Relaxed crystal structures

Li2Al4O7 (C2/m), relaxed in r2SCAN:
{"group": "C2/m", "cell": {"a": 9.141, "b": 3.802, "c": 6.193, "beta": 97.17}, "sites": [["Li", "4i", 0.1295, 0, 0.4182], ["Al", "4i", 0.2953, 0, 0.8505], ["Al", "4i", 0.4278, 0, 0.2814], ["O", "2b", 0, 0.5, 0], ["O", "4i", 0.3797, 0, 0.5932], ["O", "4i", 0.2349, 0, 0.1389], ["O", "4i", 0.0993, 0, 0.7133]]}

LiAlSiO4 (Imma), relaxed in r2SCAN:
{"group": "Imma", "cell": {"a": 5.386, "b": 5.656, "c": 7.654}, "sites": [["Al", "4a", 0, 0, 0], ["Li", "4d", 0.25, 0.25, 0.75], ["Si", "4e", 0, 0.25, 0.3653], ["O", "8h", 0, 0.013, 0.2445], ["O", "8i", 0.2462, 0.25, 0.0058]]}

LiBeSbO4 (Imma), relaxed in r2SCAN:
{"group": "Imma", "cell": {"a": 5.562, "b": 6.029, "c": 7.774}, "sites": [["Sb", "4a", 0, 0, 0], ["Li", "4d", 0.25, 0.25, 0.75], ["Be", "4e", 0, 0.25, 0.3533], ["O", "8h", 0, 0.0132, 0.2477], ["O", "8i", 0.2459, 0.25, 0.0009]]}
